Relaxed structures from a DFT study of Ag on Al's site at the 1/2⟨110⟩ edge dislocation in Al (Fm-3m)

They can include metastable forms and reference structures, such as a clean host or a free molecule. Learned potentials proposed many of the starting structures, and made any amorphous part.

The host alone in the perfect supercell (Al288), relaxed in PBEsol:
288
Lattice="22.7141 0 0 11.357 20.8642 0 0 0 9.8355" pbc="T T T"
Al 0 0 0
Al 2.839 0 0
Al 5.678 0 0
Al 8.518 0 0
Al 11.357 0 0
Al 14.196 0 0
Al 17.036 0 0
Al 19.875 0 0
Al 5.678 6.955 0
Al 8.518 6.955 0
Al 11.357 6.955 0
Al 14.196 6.955 0
Al 17.036 6.955 0
Al 19.875 6.955 0
Al 22.714 6.955 0
Al 25.553 6.955 0
Al 8.518 13.909 0
Al 11.357 13.909 0
Al 14.196 13.909 0
Al 17.036 13.909 0
Al 19.875 13.909 0
Al 22.714 13.909 0
Al 25.553 13.909 0
Al 28.393 13.909 0
Al 1.42 2.318 0.82
Al 4.259 2.318 0.82
Al 7.098 2.318 0.82
Al 9.937 2.318 0.82
Al 12.777 2.318 0.82
Al 15.616 2.318 0.82
Al 18.455 2.318 0.82
Al 21.294 2.318 0.82
Al 7.098 9.273 0.82
Al 9.937 9.273 0.82
Al 12.777 9.273 0.82
Al 15.616 9.273 0.82
Al 18.455 9.273 0.82
Al 21.294 9.273 0.82
Al 24.134 9.273 0.82
Al 26.973 9.273 0.82
Al 9.937 16.228 0.82
Al 12.777 16.228 0.82
Al 15.616 16.228 0.82
Al 18.455 16.228 0.82
Al 21.294 16.228 0.82
Al 24.134 16.228 0.82
Al 26.973 16.228 0.82
Al 29.812 16.228 0.82
Al 2.839 4.636 1.639
Al 5.678 4.636 1.639
Al 8.518 4.636 1.639
Al 11.357 4.636 1.639
Al 14.196 4.636 1.639
Al 17.036 4.636 1.639
Al 19.875 4.636 1.639
Al 22.714 4.636 1.639
Al 8.518 11.591 1.639
Al 11.357 11.591 1.639
Al 14.196 11.591 1.639
Al 17.036 11.591 1.639
Al 19.875 11.591 1.639
Al 22.714 11.591 1.639
Al 25.553 11.591 1.639
Al 28.393 11.591 1.639
Al 11.357 18.546 1.639
Al 14.196 18.546 1.639
Al 17.036 18.546 1.639
Al 19.875 18.546 1.639
Al 22.714 18.546 1.639
Al 25.553 18.546 1.639
Al 28.393 18.546 1.639
Al 31.232 18.546 1.639
Al 1.42 0 2.459
Al 4.259 0 2.459
Al 7.098 0 2.459
Al 9.937 0 2.459
Al 12.777 0 2.459
Al 15.616 0 2.459
Al 18.455 0 2.459
Al 21.294 0 2.459
Al 4.259 6.955 2.459
Al 7.098 6.955 2.459
Al 9.937 6.955 2.459
Al 12.777 6.955 2.459
Al 15.616 6.955 2.459
Al 18.455 6.955 2.459
Al 21.294 6.955 2.459
Al 24.134 6.955 2.459
Al 9.937 13.909 2.459
Al 12.777 13.909 2.459
Al 15.616 13.909 2.459
Al 18.455 13.909 2.459
Al 21.294 13.909 2.459
Al 24.134 13.909 2.459
Al 26.973 13.909 2.459
Al 29.812 13.909 2.459
Al 2.839 2.318 3.278
Al 5.678 2.318 3.278
Al 8.518 2.318 3.278
Al 11.357 2.318 3.278
Al 14.196 2.318 3.278
Al 17.036 2.318 3.278
Al 19.875 2.318 3.278
Al 22.714 2.318 3.278
Al 5.678 9.273 3.278
Al 8.518 9.273 3.278
Al 11.357 9.273 3.278
Al 14.196 9.273 3.278
Al 17.036 9.273 3.278
Al 19.875 9.273 3.278
Al 22.714 9.273 3.278
Al 25.553 9.273 3.278
Al 11.357 16.228 3.278
Al 14.196 16.228 3.278
Al 17.036 16.228 3.278
Al 19.875 16.228 3.278
Al 22.714 16.228 3.278
Al 25.553 16.228 3.278
Al 28.393 16.228 3.278
Al 31.232 16.228 3.278
Al 4.259 4.636 4.098
Al 7.098 4.636 4.098
Al 9.937 4.636 4.098
Al 12.777 4.636 4.098
Al 15.616 4.636 4.098
Al 18.455 4.636 4.098
Al 21.294 4.636 4.098
Al 24.134 4.636 4.098
Al 7.098 11.591 4.098
Al 9.937 11.591 4.098
Al 12.777 11.591 4.098
Al 15.616 11.591 4.098
Al 18.455 11.591 4.098
Al 21.294 11.591 4.098
Al 24.134 11.591 4.098
Al 26.973 11.591 4.098
Al 12.777 18.546 4.098
Al 15.616 18.546 4.098
Al 18.455 18.546 4.098
Al 21.294 18.546 4.098
Al 24.134 18.546 4.098
Al 26.973 18.546 4.098
Al 29.812 18.546 4.098
Al 32.651 18.546 4.098
Al 0 0 4.918
Al 2.839 0 4.918
Al 5.678 0 4.918
Al 8.518 0 4.918
Al 11.357 0 4.918
Al 14.196 0 4.918
Al 17.036 0 4.918
Al 19.875 0 4.918
Al 5.678 6.955 4.918
Al 8.518 6.955 4.918
Al 11.357 6.955 4.918
Al 14.196 6.955 4.918
Al 17.036 6.955 4.918
Al 19.875 6.955 4.918
Al 22.714 6.955 4.918
Al 25.553 6.955 4.918
Al 8.518 13.909 4.918
Al 11.357 13.909 4.918
Al 14.196 13.909 4.918
Al 17.036 13.909 4.918
Al 19.875 13.909 4.918
Al 22.714 13.909 4.918
Al 25.553 13.909 4.918
Al 28.393 13.909 4.918
Al 1.42 2.318 5.737
Al 4.259 2.318 5.737
Al 7.098 2.318 5.737
Al 9.937 2.318 5.737
Al 12.777 2.318 5.737
Al 15.616 2.318 5.737
Al 18.455 2.318 5.737
Al 21.294 2.318 5.737
Al 7.098 9.273 5.737
Al 9.937 9.273 5.737
Al 12.777 9.273 5.737
Al 15.616 9.273 5.737
Al 18.455 9.273 5.737
Al 21.294 9.273 5.737
Al 24.134 9.273 5.737
Al 26.973 9.273 5.737
Al 9.937 16.228 5.737
Al 12.777 16.228 5.737
Al 15.616 16.228 5.737
Al 18.455 16.228 5.737
Al 21.294 16.228 5.737
Al 24.134 16.228 5.737
Al 26.973 16.228 5.737
Al 29.812 16.228 5.737
Al 2.839 4.636 6.557
Al 5.678 4.636 6.557
Al 8.518 4.636 6.557
Al 11.357 4.636 6.557
Al 14.196 4.636 6.557
Al 17.036 4.636 6.557
Al 19.875 4.636 6.557
Al 22.714 4.636 6.557
Al 8.518 11.591 6.557
Al 11.357 11.591 6.557
Al 14.196 11.591 6.557
Al 17.036 11.591 6.557
Al 19.875 11.591 6.557
Al 22.714 11.591 6.557
Al 25.553 11.591 6.557
Al 28.393 11.591 6.557
Al 11.357 18.546 6.557
Al 14.196 18.546 6.557
Al 17.036 18.546 6.557
Al 19.875 18.546 6.557
Al 22.714 18.546 6.557
Al 25.553 18.546 6.557
Al 28.393 18.546 6.557
Al 31.232 18.546 6.557
Al 1.42 0 7.377
Al 4.259 0 7.377
Al 7.098 0 7.377
Al 9.937 0 7.377
Al 12.777 0 7.377
Al 15.616 0 7.377
Al 18.455 0 7.377
Al 21.294 0 7.377
Al 4.259 6.955 7.377
Al 7.098 6.955 7.377
Al 9.937 6.955 7.377
Al 12.777 6.955 7.377
Al 15.616 6.955 7.377
Al 18.455 6.955 7.377
Al 21.294 6.955 7.377
Al 24.134 6.955 7.377
Al 9.937 13.909 7.377
Al 12.777 13.909 7.377
Al 15.616 13.909 7.377
Al 18.455 13.909 7.377
Al 21.294 13.909 7.377
Al 24.134 13.909 7.377
Al 26.973 13.909 7.377
Al 29.812 13.909 7.377
Al 2.839 2.318 8.196
Al 5.678 2.318 8.196
Al 8.518 2.318 8.196
Al 11.357 2.318 8.196
Al 14.196 2.318 8.196
Al 17.036 2.318 8.196
Al 19.875 2.318 8.196
Al 22.714 2.318 8.196
Al 5.678 9.273 8.196
Al 8.518 9.273 8.196
Al 11.357 9.273 8.196
Al 14.196 9.273 8.196
Al 17.036 9.273 8.196
Al 19.875 9.273 8.196
Al 22.714 9.273 8.196
Al 25.553 9.273 8.196
Al 11.357 16.228 8.196
Al 14.196 16.228 8.196
Al 17.036 16.228 8.196
Al 19.875 16.228 8.196
Al 22.714 16.228 8.196
Al 25.553 16.228 8.196
Al 28.393 16.228 8.196
Al 31.232 16.228 8.196
Al 4.259 4.636 9.016
Al 7.098 4.636 9.016
Al 9.937 4.636 9.016
Al 12.777 4.636 9.016
Al 15.616 4.636 9.016
Al 18.455 4.636 9.016
Al 21.294 4.636 9.016
Al 24.134 4.636 9.016
Al 7.098 11.591 9.016
Al 9.937 11.591 9.016
Al 12.777 11.591 9.016
Al 15.616 11.591 9.016
Al 18.455 11.591 9.016
Al 21.294 11.591 9.016
Al 24.134 11.591 9.016
Al 26.973 11.591 9.016
Al 12.777 18.546 9.016
Al 15.616 18.546 9.016
Al 18.455 18.546 9.016
Al 21.294 18.546 9.016
Al 24.134 18.546 9.016
Al 26.973 18.546 9.016
Al 29.812 18.546 9.016
Al 32.651 18.546 9.016

The defect in the perfect supercell (AgAl287), relaxed in PBEsol with the first 48 atoms held:
288
Lattice="22.7141 0 0 11.357 20.8642 0 0 0 9.8355" pbc="T T T"
Al 5.679 6.955 0
Al 8.518 6.955 0
Al 11.357 6.955 0
Al 14.196 6.955 0
Al 9.937 2.318 0.82
Al 18.455 9.273 0.82
Al 21.294 9.273 0.82
Al 24.134 9.273 0.82
Al 21.294 16.228 0.82
Al 8.518 4.637 1.639
Al 11.357 4.637 1.639
Al 19.875 11.591 1.639
Al 22.714 11.591 1.639
Al 9.937 0 2.459
Al 7.098 6.955 2.459
Al 9.937 6.955 2.459
Al 12.777 6.955 2.459
Al 21.294 13.91 2.459
Al 17.036 9.273 3.279
Al 19.875 9.273 3.279
Al 22.714 9.273 3.279
Al 25.553 9.273 3.279
Al 9.937 4.637 4.098
Al 21.294 11.591 4.098
Al 5.679 6.955 4.918
Al 8.518 6.955 4.918
Al 11.357 6.955 4.918
Al 14.196 6.955 4.918
Al 9.937 2.318 5.737
Al 18.455 9.273 5.737
Al 21.294 9.273 5.737
Al 24.134 9.273 5.737
Al 21.294 16.228 5.737
Al 8.518 4.637 6.557
Al 11.357 4.637 6.557
Al 19.875 11.591 6.557
Al 22.714 11.591 6.557
Al 9.937 0 7.377
Al 7.098 6.955 7.377
Al 9.937 6.955 7.377
Al 12.777 6.955 7.377
Al 21.294 13.91 7.377
Al 17.036 9.273 8.196
Al 19.875 9.273 8.196
Al 22.714 9.273 8.196
Al 25.553 9.273 8.196
Al 9.937 4.637 9.016
Al 21.294 11.591 9.016
Al 0.003 0.006 0.003
Al 2.837 -0.002 0
Al 5.681 0 -0.001
Al 11.357 0.001 0.002
Al 14.195 0.002 0.006
Al 17.038 0.001 0.002
Al 19.875 0.01 0.003
Al 17.037 6.955 0.002
Al 19.878 6.956 0.001
Al 22.715 6.957 0.001
Al 25.554 6.955 0
Al 8.517 13.911 0.001
Al 11.354 13.91 0.002
Al 22.713 13.91 0
Al 25.552 13.912 -0.001
Al 28.392 13.91 0
Al 1.423 2.325 0.821
Al 4.261 2.319 0.82
Al 7.099 2.319 0.82
Al 12.775 2.319 0.821
Al 15.616 2.319 0.823
Al 18.454 2.326 0.823
Al 21.297 2.319 0.818
Al 7.097 9.271 0.82
Al 9.936 9.272 0.82
Al 12.774 9.271 0.821
Al 15.615 9.274 0.82
Al 26.973 9.274 0.819
Al 9.936 16.222 0.825
Al 12.78 16.224 0.82
Al 15.614 16.23 0.816
Al 18.455 16.228 0.817
Al 24.132 16.229 0.822
Al 26.971 16.23 0.821
Al 29.806 16.223 0.824
Al 2.84 4.637 1.64
Al 5.679 4.636 1.639
Al 14.196 4.638 1.639
Al 17.037 4.638 1.642
Al 19.878 4.639 1.64
Al 22.714 4.64 1.64
Al 8.516 11.588 1.64
Al 11.355 11.589 1.639
Al 14.194 11.592 1.637
Al 17.034 11.591 1.638
Al 25.553 11.592 1.638
Al 28.393 11.591 1.639
Al 11.361 18.547 1.642
Al 14.193 18.544 1.636
Al 17.035 18.546 1.639
Al 19.874 18.545 1.638
Al 22.715 18.545 1.641
Al 25.552 18.548 1.645
Al 28.394 18.547 1.641
Al 31.231 18.547 1.647
Al 1.416 0 2.455
Al 4.258 -0.001 2.457
Al 7.1 0.002 2.459
Al 12.775 0.003 2.463
Al 15.616 0 2.463
Al 18.458 0.002 2.459
Al 21.296 0.005 2.467
Al 4.259 6.956 2.459
Al 15.617 6.954 2.46
Al 18.458 6.955 2.46
Al 21.296 6.957 2.461
Al 24.134 6.955 2.46
Al 9.936 13.904 2.462
Al 12.772 13.909 2.456
Al 15.613 13.909 2.454
Al 18.454 13.91 2.457
Al 24.133 13.912 2.459
Al 26.973 13.911 2.459
Al 29.813 13.91 2.461
Al 2.839 2.318 3.279
Al 5.679 2.317 3.279
Al 8.518 2.318 3.28
Al 11.357 2.318 3.279
Al 14.196 2.317 3.282
Al 17.037 2.319 3.282
Al 19.877 2.321 3.278
Al 22.716 2.32 3.276
Al 5.679 9.273 3.277
Al 8.516 9.271 3.277
Al 11.355 9.271 3.278
Al 14.194 9.273 3.277
Al 11.355 16.229 3.273
Al 14.197 16.229 3.274
Al 17.035 16.229 3.275
Al 19.875 16.227 3.278
Al 22.712 16.226 3.279
Al 25.551 16.228 3.28
Al 28.391 16.228 3.282
Al 31.23 16.229 3.277
Al 4.259 4.636 4.099
Al 7.097 4.635 4.098
Al 12.777 4.637 4.098
Al 15.618 4.636 4.1
Al 18.458 4.638 4.1
Al 21.297 4.639 4.097
Al 24.134 4.639 4.098
Al 7.098 11.589 4.098
Al 9.935 11.589 4.099
Al 12.774 11.589 4.096
Al 15.614 11.591 4.096
Al 18.454 11.591 4.098
Al 24.134 11.593 4.098
Al 26.973 11.592 4.097
Al 12.782 18.547 4.095
Al 15.619 18.544 4.094
Al 18.457 18.545 4.096
Al 21.294 18.546 4.098
Al 24.131 18.547 4.1
Al 26.969 18.548 4.102
Al 29.806 18.546 4.102
Al 32.651 18.546 4.098
Al 0.001 -0.001 4.919
Al 2.84 0 4.914
Al 5.68 0 4.917
Al 8.519 0.002 4.918
Al 11.356 0.002 4.918
Al 14.196 -0.001 4.921
Al 17.035 -0.001 4.923
Al 19.876 0 4.923
Al 17.037 6.954 4.919
Al 19.877 6.957 4.918
Al 22.716 6.957 4.919
Al 25.553 6.954 4.92
Al 8.515 13.908 4.92
Al 11.354 13.907 4.918
Al 14.194 13.909 4.914
Al 17.036 13.911 4.914
Al 19.875 13.91 4.917
Al 22.713 13.91 4.916
Al 25.553 13.911 4.917
Al 28.392 13.91 4.918
Al 1.418 2.318 5.735
Al 4.258 2.317 5.738
Al 7.098 2.316 5.737
Al 12.778 2.318 5.739
Al 15.619 2.319 5.742
Al 18.459 2.319 5.74
Al 21.296 2.324 5.735
Al 7.098 9.273 5.736
Al 9.936 9.271 5.736
Al 12.774 9.273 5.736
Al 15.615 9.274 5.737
Al 26.973 9.272 5.737
Al 9.935 16.223 5.729
Al 12.774 16.226 5.737
Al 15.616 16.228 5.733
Al 18.456 16.226 5.733
Al 24.131 16.227 5.737
Al 26.974 16.229 5.739
Al 29.815 16.229 5.741
Al 11.357 18.545 6.549
Al 2.838 4.636 6.557
Al 5.678 4.635 6.559
Al 14.198 4.636 6.559
Al 17.038 4.636 6.559
Al 19.877 4.639 6.557
Al 22.716 4.64 6.556
Al 8.517 11.588 6.556
Al 11.354 11.589 6.556
Al 14.195 11.59 6.554
Al 17.036 11.591 6.557
Al 25.552 11.592 6.558
Al 28.392 11.591 6.557
Al 14.194 18.545 6.555
Al 17.036 18.544 6.552
Al 19.873 18.547 6.556
Al 22.714 18.547 6.559
Al 25.553 18.546 6.558
Al 28.395 18.548 6.561
Al 31.227 18.545 6.554
Al 1.425 0.004 7.372
Al 7.099 -0.001 7.375
Al 12.776 0 7.38
Al 15.617 -0.002 7.38
Al 18.451 0.004 7.377
Al 21.295 0.006 7.371
Al 4.259 6.954 7.377
Al 15.617 6.954 7.376
Al 18.457 6.957 7.375
Al 21.296 6.956 7.376
Al 24.135 6.957 7.376
Al 9.935 13.909 7.378
Al 12.777 13.902 7.373
Al 15.616 13.909 7.374
Al 18.456 13.909 7.375
Al 24.132 13.909 7.377
Al 26.97 13.909 7.376
Al 29.808 13.903 7.375
Al 15.617 20.862 7.376
Al 2.839 2.318 8.196
Al 5.679 2.316 8.197
Al 8.518 2.318 8.196
Al 11.357 2.319 8.198
Al 14.197 2.319 8.201
Al 17.036 2.32 8.198
Al 19.878 2.318 8.195
Al 22.714 2.317 8.195
Al 5.678 9.273 8.197
Al 8.516 9.271 8.196
Al 11.354 9.272 8.196
Al 14.195 9.273 8.195
Al 11.357 16.218 8.194
Al 14.193 16.227 8.194
Al 17.036 16.226 8.191
Al 19.874 16.227 8.194
Al 22.714 16.229 8.199
Al 25.55 16.228 8.197
Al 28.395 16.23 8.196
Al 31.228 16.222 8.193
Al 4.261 4.636 9.017
Al 7.098 4.636 9.016
Al 12.776 4.637 9.017
Al 15.615 4.638 9.018
Al 18.458 4.638 9.015
Al 21.297 4.637 9.015
Al 24.133 4.638 9.013
Al 7.098 11.59 9.019
Al 9.934 11.592 9.017
Al 12.773 11.59 9.016
Al 15.616 11.59 9.014
Al 18.455 11.59 9.015
Al 24.133 11.591 9.015
Al 26.971 11.592 9.015
Al 12.783 18.546 9.017
Al 15.621 18.546 9.013
Al 18.455 18.546 9.012
Al 21.294 18.546 9.016
Al 24.133 18.547 9.02
Al 26.967 18.547 9.019
Al 29.805 18.546 9.014
Ag 32.651 18.546 9.016
Al 8.517 -0.001 9.833
Al 14.195 13.908 9.834
Al 17.034 13.909 9.831
Al 19.875 13.909 9.834
